Relaxed structures: Pm-3m RuAl(111) on P-6m2 GaSe(0001)

3 cells of RuAl(111) on 4 of GaSe(0001), with [11-2] along [11-20]; the film is strained by +3.1% and +3.1% in the plane and −1.5% along its normal. The learned potential PET-MAD placed the film on the substrate, for up to three pairs of terminations. DFT then relaxed up to 6 Å on each side of the interface, with the rest of the substrate held and the rest of the film rigid, and the same atoms of each slab alone.

The interface (21 Al, 32 Ga, 21 Ru and 32 Se atoms), relaxed in r2SCAN+rVV10:
106
Lattice="7.5196 0 0 -3.7598 6.5122 0 0 0 56" pbc="T T F"
Se -0.001 0.003 7.203
Se 3.759 0.003 7.203
Se -1.881 3.259 7.203
Se 1.879 3.259 7.203
Ga -0.002 2.173 8.364
Ga 3.758 2.173 8.364
Ga -1.882 5.429 8.364
Ga 1.878 5.429 8.364
Ga 0.001 2.171 10.805
Ga 3.761 2.171 10.805
Ga -1.879 5.427 10.805
Ga 1.881 5.427 10.805
Se 0 0 11.966
Se 3.76 0 11.966
Se -1.88 3.256 11.966
Se 1.88 3.256 11.966
Se 1.88 1.085 15.233
Se 5.64 1.085 15.233
Se 0 4.341 15.233
Se 3.76 4.341 15.233
Ga 0 0 16.391
Ga 3.76 0 16.391
Ga -1.88 3.256 16.391
Ga 1.88 3.256 16.391
Ga 0 0 18.823
Ga 3.76 0 18.823
Ga -1.88 3.256 18.823
Ga 1.88 3.256 18.823
Se 1.88 1.085 19.981
Se 5.64 1.085 19.981
Se 0 4.341 19.981
Se 3.76 4.341 19.981
Se 0 0 23.248
Se 3.76 0 23.248
Se -1.88 3.256 23.248
Se 1.88 3.256 23.248
Ga 0 2.171 24.405
Ga 3.76 2.171 24.405
Ga -1.88 5.427 24.405
Ga 1.88 5.427 24.405
Ga 0 2.171 26.837
Ga 3.76 2.171 26.837
Ga -1.88 5.427 26.837
Ga 1.88 5.427 26.837
Se 0 0 27.994
Se 3.76 0 27.994
Se -1.88 3.256 27.994
Se 1.88 3.256 27.994
Se 1.88 1.085 31.261
Se 5.64 1.085 31.261
Se 0 4.341 31.261
Se 3.76 4.341 31.261
Ga 0.001 0 32.399
Ga -1.869 3.238 32.422
Ga 1.889 3.274 32.425
Ga -0.02 6.511 32.423
Ga -3.752 6.504 34.828
Ga -1.786 3.189 34.879
Ga 1.896 3.355 34.886
Ga -0.088 6.464 34.881
Se 5.594 0.936 36.027
Se 1.79 1.198 36.028
Se 3.921 4.359 36.029
Se 0 4.339 36.284
Ru 1.112 2.453 38.141
Ru -2.138 4.34 38.13
Ru 1.121 6.216 38.145
Al 2.389 0.239 38.85
Al 2.827 4.334 38.848
Al 6.157 1.921 38.852
Ru 0.039 4.34 39.371
Ru 3.792 2.162 39.636
Ru -3.732 6.505 39.642
Al 5.056 0.007 40.595
Al 1.292 2.148 40.59
Al -2.487 4.335 40.586
Ru 2.536 4.332 41.348
Ru -1.218 6.5 41.349
Ru -1.219 2.168 41.351
Al 0.033 4.333 42.139
Al 3.792 2.164 42.178
Al -3.726 6.504 42.179
Ru 1.284 2.166 43.05
Ru -2.47 4.333 43.048
Ru 1.284 6.5 43.051
Al -1.222 2.161 43.889
Al 2.538 4.332 43.889
Al -1.222 6.503 43.889
Ru 3.792 2.16 44.728
Ru 0.033 4.331 44.728
Ru -3.727 6.502 44.728
Al 1.286 2.161 45.586
Al -2.474 4.331 45.586
Al 1.286 6.502 45.586
Ru -1.221 2.16 46.391
Ru 2.539 4.331 46.391
Ru -1.221 6.502 46.391
Al 3.795 2.162 47.265
Al 0.035 4.333 47.265
Al -3.725 6.503 47.265
Ru 1.29 2.161 48.133
Ru -2.47 4.332 48.133
Ru 1.29 6.503 48.133
Al -1.216 2.162 48.814
Al 2.544 4.332 48.814
Al -1.216 6.503 48.814

The strained slab of Pm-3m RuAl(111) alone (21 Al and 21 Ru atoms), relaxed in r2SCAN+rVV10:
42
Lattice="7.5196 0 0 -3.7598 6.5122 0 0 0 24" pbc="T T F"
Ru 1.077 2.529 6.71
Ru -2.041 4.329 6.71
Ru 1.08 6.134 6.71
Al 2.379 0.271 7.224
Al 6.142 1.878 7.221
Al 2.872 4.328 7.223
Ru 0.041 4.334 7.849
Ru 3.8 2.156 8.069
Ru -3.725 6.501 8.068
Al 5.082 0.042 9.061
Al 1.322 2.105 9.059
Al 4.99 4.329 9.059
Ru -1.205 2.176 9.793
Ru 2.525 4.328 9.794
Ru -1.207 6.483 9.795
Al 3.798 2.158 10.621
Al 0.038 4.329 10.613
Al -3.723 6.5 10.621
Ru 1.291 2.158 11.504
Ru -2.469 4.329 11.504
Ru 1.29 6.499 11.505
Al -1.217 2.156 12.337
Al 2.543 4.327 12.337
Al -1.217 6.498 12.337
Ru 3.797 2.155 13.176
Ru 0.038 4.326 13.176
Ru -3.722 6.497 13.176
Al 1.291 2.155 14.034
Al -2.469 4.326 14.034
Al 1.29 6.497 14.034
Ru -1.216 2.155 14.839
Ru 2.544 4.326 14.839
Ru -1.216 6.497 14.839
Al 3.8 2.157 15.713
Al 0.04 4.328 15.713
Al -3.72 6.499 15.713
Ru 1.294 2.156 16.582
Ru -2.465 4.327 16.582
Ru 1.295 6.497 16.582
Al -1.211 2.157 17.262
Al 2.549 4.327 17.262
Al -1.211 6.498 17.262

The interface (21 Al, 32 Ga, 21 Ru and 32 Se atoms), relaxed in r2SCAN+rVV10:
106
Lattice="7.5196 0 0 -3.7598 6.5122 0 0 0 56" pbc="T T F"
Se 1.879 1.089 7.203
Se 5.638 1.089 7.203
Se -0.001 4.345 7.203
Se 3.759 4.345 7.203
Ga 3.757 0.003 8.365
Ga 7.517 0.003 8.365
Ga 1.877 3.259 8.365
Ga 5.637 3.259 8.365
Ga 0.001 0 10.806
Ga 3.761 0 10.806
Ga -1.879 3.256 10.806
Ga 1.881 3.256 10.806
Se 1.88 1.085 11.967
Se 5.64 1.085 11.967
Se 0 4.341 11.967
Se 3.76 4.341 11.967
Se 0 0 15.233
Se 3.76 0 15.233
Se -1.88 3.256 15.233
Se 1.88 3.256 15.233
Ga 0 2.171 16.391
Ga 3.76 2.171 16.391
Ga -1.88 5.427 16.391
Ga 1.88 5.427 16.391
Ga 0 2.171 18.822
Ga 3.76 2.171 18.822
Ga -1.88 5.427 18.822
Ga 1.88 5.427 18.822
Se 0 0 19.98
Se 3.76 0 19.98
Se -1.88 3.256 19.98
Se 1.88 3.256 19.98
Se 1.88 1.085 23.246
Se 5.64 1.085 23.246
Se 0 4.341 23.246
Se 3.76 4.341 23.246
Ga 0 0 24.405
Ga 3.76 0 24.405
Ga -1.88 3.256 24.405
Ga 1.88 3.256 24.405
Ga 0 0 26.837
Ga 3.76 0 26.837
Ga -1.88 3.256 26.837
Ga 1.88 3.256 26.837
Se 1.88 1.085 27.995
Se 5.64 1.085 27.995
Se 0 4.341 27.995
Se 3.76 4.341 27.995
Se 0 0 31.262
Se 3.76 0 31.262
Se -1.88 3.256 31.262
Se 1.88 3.256 31.262
Ga 0.011 2.152 32.422
Ga 3.769 2.189 32.425
Ga -1.879 5.426 32.399
Ga 1.86 5.426 32.423
Ga -1.872 5.42 34.828
Ga 0.094 2.105 34.879
Ga 3.776 2.27 34.886
Ga 1.793 5.379 34.882
Se 3.671 0.112 36.027
Se -1.719 3.275 36.029
Se 3.715 6.364 36.027
Se 1.881 3.253 36.285
Ru 2.989 1.372 38.139
Ru -0.261 3.259 38.132
Ru 2.999 5.135 38.146
Al 4.704 3.252 38.849
Al 0.507 5.671 38.85
Al 0.516 0.839 38.852
Ru 1.914 3.26 39.371
Ru 5.67 1.081 39.636
Ru -1.854 5.424 39.642
Al 3.17 1.068 40.589
Al -0.61 3.255 40.587
Al 3.174 5.439 40.595
Ru 4.413 3.251 41.349
Ru 0.659 5.42 41.349
Ru 0.659 1.087 41.351
Al 1.91 3.253 42.139
Al 5.669 1.083 42.178
Al -1.848 5.424 42.18
Ru 3.161 1.085 43.05
Ru -0.593 3.252 43.049
Ru 3.162 5.42 43.051
Al 0.656 1.081 43.889
Al 4.415 3.251 43.889
Al 0.656 5.422 43.889
Ru 5.67 1.08 44.728
Ru 1.91 3.25 44.728
Ru -1.85 5.421 44.728
Al 3.163 1.08 45.586
Al -0.597 3.251 45.586
Al 3.163 5.421 45.586
Ru 0.657 1.08 46.391
Ru 4.417 3.25 46.391
Ru 0.657 5.421 46.391
Al 5.673 1.081 47.265
Al 1.913 3.252 47.265
Al -1.847 5.423 47.265
Ru 3.167 1.081 48.133
Ru -0.593 3.251 48.133
Ru 3.167 5.422 48.133
Al 0.661 1.081 48.814
Al 4.421 3.252 48.814
Al 0.661 5.423 48.814

The interface (21 Al, 32 Ga, 21 Ru and 32 Se atoms), relaxed in r2SCAN+rVV10:
106
Lattice="7.5196 0 0 -3.7598 6.5122 0 0 0 56" pbc="T T F"
Se -0.001 0.003 7.126
Se 3.759 0.003 7.126
Se -1.881 3.259 7.126
Se 1.879 3.259 7.126
Ga -0.002 2.173 8.288
Ga 3.758 2.173 8.288
Ga -1.882 5.429 8.288
Ga 1.878 5.429 8.288
Ga 0.001 2.171 10.728
Ga 3.761 2.171 10.728
Ga -1.879 5.427 10.728
Ga 1.881 5.427 10.728
Se 0 0 11.889
Se 3.76 0 11.889
Se -1.88 3.256 11.889
Se 1.88 3.256 11.889
Se 1.88 1.085 15.156
Se 5.64 1.085 15.156
Se 0 4.341 15.156
Se 3.76 4.341 15.156
Ga 0 0 16.314
Ga 3.76 0 16.314
Ga -1.88 3.256 16.314
Ga 1.88 3.256 16.314
Ga 0 0 18.746
Ga 3.76 0 18.746
Ga -1.88 3.256 18.746
Ga 1.88 3.256 18.746
Se 1.88 1.085 19.904
Se 5.64 1.085 19.904
Se 0 4.341 19.904
Se 3.76 4.341 19.904
Se 0 0 23.171
Se 3.76 0 23.171
Se -1.88 3.256 23.171
Se 1.88 3.256 23.171
Ga 0 2.171 24.329
Ga 3.76 2.171 24.329
Ga -1.88 5.427 24.329
Ga 1.88 5.427 24.329
Ga 0 2.171 26.76
Ga 3.76 2.171 26.76
Ga -1.88 5.427 26.76
Ga 1.88 5.427 26.76
Se 0 0 27.917
Se 3.76 0 27.917
Se -1.88 3.256 27.917
Se 1.88 3.256 27.917
Se 1.88 1.085 31.184
Se 5.64 1.085 31.184
Se 0 4.341 31.184
Se 3.76 4.341 31.184
Ga 0.006 0.007 32.343
Ga 3.75 0.002 32.343
Ga 1.884 3.246 32.343
Ga -1.879 3.256 32.321
Ga -1.873 3.248 34.742
Ga 0.068 0.033 34.8
Ga 3.7 0.017 34.8
Ga 1.9 3.183 34.799
Se 5.608 1.079 35.945
Se 0.023 4.297 35.948
Se 3.794 4.366 35.953
Se 1.891 1.081 36.201
Al 4.457 1.104 38.328
Al 0.631 3.31 38.331
Al 4.384 5.386 38.329
Ru 1.9 1.091 38.661
Ru -1.851 3.267 39.033
Ru 1.902 5.442 39.015
Al -0.575 1.095 39.83
Al 3.141 3.246 39.826
Al -0.611 5.465 39.83
Ru 4.388 1.099 40.693
Ru 0.663 3.248 40.694
Ru -3.096 5.458 40.692
Al 1.904 1.096 41.475
Al -1.855 3.27 41.53
Al 1.907 5.439 41.523
Ru -0.603 1.098 42.364
Ru 3.158 3.27 42.364
Ru -0.598 5.439 42.364
Al 4.41 1.098 43.202
Al 0.652 3.267 43.202
Al -3.108 5.438 43.2
Ru 1.903 1.095 44.063
Ru -1.856 3.266 44.063
Ru 1.903 5.437 44.063
Al -0.602 1.095 44.939
Al 3.157 3.265 44.939
Al -0.602 5.436 44.939
Ru 4.413 1.095 45.73
Ru 0.653 3.265 45.73
Ru -3.107 5.436 45.73
Al 1.906 1.095 46.524
Al -1.854 3.266 46.524
Al 1.906 5.437 46.524
Ru -0.602 1.093 47.565
Ru 3.158 3.264 47.565
Ru -0.602 5.435 47.565
Al 4.411 1.091 48.264
Al 0.651 3.261 48.264
Al -3.108 5.432 48.264
Ru 1.909 1.084 48.89
Ru -1.851 3.255 48.89
Ru 1.909 5.426 48.89

The strained slab of Pm-3m RuAl(111) alone (21 Al and 21 Ru atoms), relaxed in r2SCAN+rVV10:
42
Lattice="7.5196 0 0 -3.7598 6.5122 0 0 0 24" pbc="T T F"
Al 4.413 1.098 6.709
Al 0.653 3.269 6.709
Al -3.106 5.439 6.709
Ru 1.906 1.096 7.361
Ru -1.854 3.267 7.361
Ru 1.906 5.437 7.361
Al -0.6 1.096 8.249
Al 3.16 3.267 8.249
Al -0.6 5.438 8.249
Ru 4.413 1.095 9.11
Ru 0.653 3.266 9.11
Ru -3.107 5.436 9.11
Al 1.907 1.097 9.909
Al -1.853 3.267 9.909
Al 1.907 5.438 9.909
Ru -0.599 1.096 10.773
Ru 3.161 3.267 10.773
Ru -0.599 5.437 10.773
Al 4.413 1.095 11.615
Al 0.653 3.266 11.615
Al -3.107 5.436 11.615
Ru 1.907 1.095 12.47
Ru -1.853 3.266 12.47
Ru 1.907 5.437 12.47
Al -0.599 1.095 13.346
Al 3.161 3.266 13.346
Al -0.599 5.436 13.346
Ru 4.416 1.095 14.137
Ru 0.656 3.266 14.137
Ru -3.104 5.436 14.137
Al 1.909 1.095 14.931
Al -1.851 3.266 14.931
Al 1.909 5.437 14.931
Ru -0.599 1.093 15.971
Ru 3.161 3.264 15.971
Ru -0.599 5.435 15.971
Al 4.415 1.091 16.671
Al 0.655 3.261 16.671
Al -3.105 5.432 16.671
Ru 1.912 1.085 17.296
Ru -1.848 3.255 17.296
Ru 1.912 5.426 17.296
